Relaxed structures from a DFT study of gaseous Al(iBu)Cl2; name: dichloro(isobutyl)aluminium

They can include metastable forms and fragments. An ion may have rearranged or come apart. Learned potentials proposed many of the starting structures.

The neutral form of Al(iBu)Cl2 (1 Al, 4 C, 2 Cl and 9 H atoms, singlet), relaxed in ωB97X-D3(BJ):
16
pbc="F F F"
Al 1.773 1.451 -0.333
C -0.675 -0.039 -1.204
C -0.517 -0.044 0.321
C -1.209 -1.259 0.943
C 0.978 0.029 0.702
H -0.14 -0.889 -1.66
H -0.28 0.892 -1.663
H -1.731 -0.097 -1.512
H -1.011 0.866 0.708
H -1.101 -1.256 2.039
H -2.285 -1.277 0.706
H -0.762 -2.195 0.564
H 1.475 -0.926 0.455
H 1.097 0.181 1.788
Cl 3.309 1.148 -1.718
Cl 1.08 3.415 -0.136

The cation of Al(iBu)Cl2 (1 Al, 4 C, 2 Cl and 9 H atoms, charge +1, doublet), relaxed in ωB97X-D3(BJ):
16
pbc="F F F"
Al 0.019 1.72 -0.785
C 0.825 -0.513 -0.939
C -0.281 -0.711 0.128
C 0.285 -0.875 1.536
C -1.395 0.301 0.024
H 1.515 0.346 -0.71
H 0.447 -0.455 -1.973
H 1.546 -1.343 -0.908
H -0.802 -1.648 -0.179
H -0.52 -1.071 2.259
H 0.828 0.027 1.86
H 0.985 -1.723 1.567
H -1.882 0.666 0.937
H -2.013 0.326 -0.889
Cl 0.871 2.721 0.779
Cl -0.428 2.234 -2.708

The anion of Al(iBu)Cl2 (1 Al, 4 C, 2 Cl and 9 H atoms, charge -1, doublet), relaxed in ωB97X-D3(BJ):
16
pbc="F F F"
Al -2.526 -0.13 0.73
C 0.868 -0.714 0.801
C 0.258 -0.101 -0.464
C 1.328 0.674 -1.249
C -0.966 0.771 -0.141
H 0.14 -1.349 1.327
H 1.18 0.078 1.505
H 1.754 -1.329 0.562
H -0.083 -0.938 -1.101
H 0.912 1.093 -2.18
H 1.714 1.517 -0.648
H 2.187 0.031 -1.518
H -1.332 1.24 -1.075
H -0.659 1.611 0.516
Cl -2.585 -2.23 0.016
Cl -2.191 -0.223 2.921
